Relaxed point defects in Mo3N2 (R-3m)

Each is one defect in a periodic cell, named by the atoms that it adds and removes. Nearby atoms may have rearranged, and its site needn't be the most stable one. Unless it was free, the lattice is the bulk crystal's, which may come from another functional.

Pt in place of one Mo atom (Mo47N32Pt), relaxed in r2SCAN:
80
Lattice="5.7016 -3.2918 -7.9598 0 6.5836 -7.9598 5.7016 3.2918 7.9598" pbc="T T T"
Mo 5.706 3.295 -15.821
Pt 5.705 3.294 -12.78
Mo 5.705 1.63 -10.764
Mo 4.264 4.126 -10.764
Mo 7.145 4.125 -10.763
N 5.704 -1.622 -9.416
N 4.273 0.84 -9.441
N 7.136 0.841 -9.439
N 2.864 3.28 -9.441
N 8.545 3.28 -9.441
N 1.448 5.751 -9.416
N 4.296 5.76 -9.439
N 7.113 5.76 -9.441
N 9.961 5.751 -9.416
N 5.704 3.293 -9.331
Mo 4.316 -0.769 -7.963
Mo 7.093 -0.77 -7.963
Mo 5.701 1.597 -7.963
Mo 2.865 1.654 -7.965
Mo 8.552 1.652 -7.965
Mo 1.492 4.123 -7.963
Mo 4.234 4.139 -7.963
Mo 7.174 4.142 -7.963
Mo 9.92 4.12 -7.963
Mo 2.88 6.528 -7.963
Mo 8.527 6.531 -7.963
Mo 5.707 6.58 -7.965
N 5.704 -0.026 -6.476
N 4.284 2.473 -6.509
N 7.126 2.473 -6.512
N 5.704 4.935 -6.512
N 2.83 4.953 -6.476
N 8.58 4.954 -6.477
Mo 4.27 -0.864 -5.145
Mo 7.139 -0.864 -5.145
Mo 2.855 1.649 -5.142
Mo 5.705 1.643 -5.148
Mo 8.553 1.649 -5.142
Mo 1.387 4.13 -5.145
Mo 4.276 4.119 -5.148
Mo 7.135 4.119 -5.149
Mo 10.023 4.13 -5.145
Mo 2.821 6.615 -5.145
Mo 5.705 6.583 -5.142
Mo 8.589 6.614 -5.145
Mo 2.855 0.009 -2.818
Mo 5.704 0.017 -2.827
Mo 8.554 0.009 -2.818
Mo 1.436 2.468 -2.818
Mo 4.282 2.472 -2.81
Mo 7.127 2.473 -2.81
Mo 9.973 2.468 -2.818
Mo 2.867 4.931 -2.826
Mo 5.705 4.936 -2.81
Mo 8.541 4.931 -2.827
Mo 4.285 7.404 -2.818
Mo 7.124 7.403 -2.818
N 2.853 1.647 -1.437
N 8.556 1.647 -1.439
N 5.704 1.652 -1.444
N 4.283 4.114 -1.444
N 7.126 4.114 -1.44
N 5.705 6.586 -1.439
Mo 4.301 2.483 0
Mo 7.108 2.479 0
Mo 5.701 4.916 0
N 1.486 0.858 1.292
N 9.924 0.858 1.291
N 5.705 8.165 1.291
N 4.283 0.817 1.467
N 7.127 0.816 1.469
N 2.849 3.3 1.467
N 5.705 3.294 1.46
N 8.561 3.301 1.466
N 4.27 5.764 1.469
N 7.139 5.764 1.466
Mo 4.287 2.475 2.818
Mo 7.123 2.476 2.817
Mo 5.706 4.931 2.817
Mo 5.704 3.293 5.189
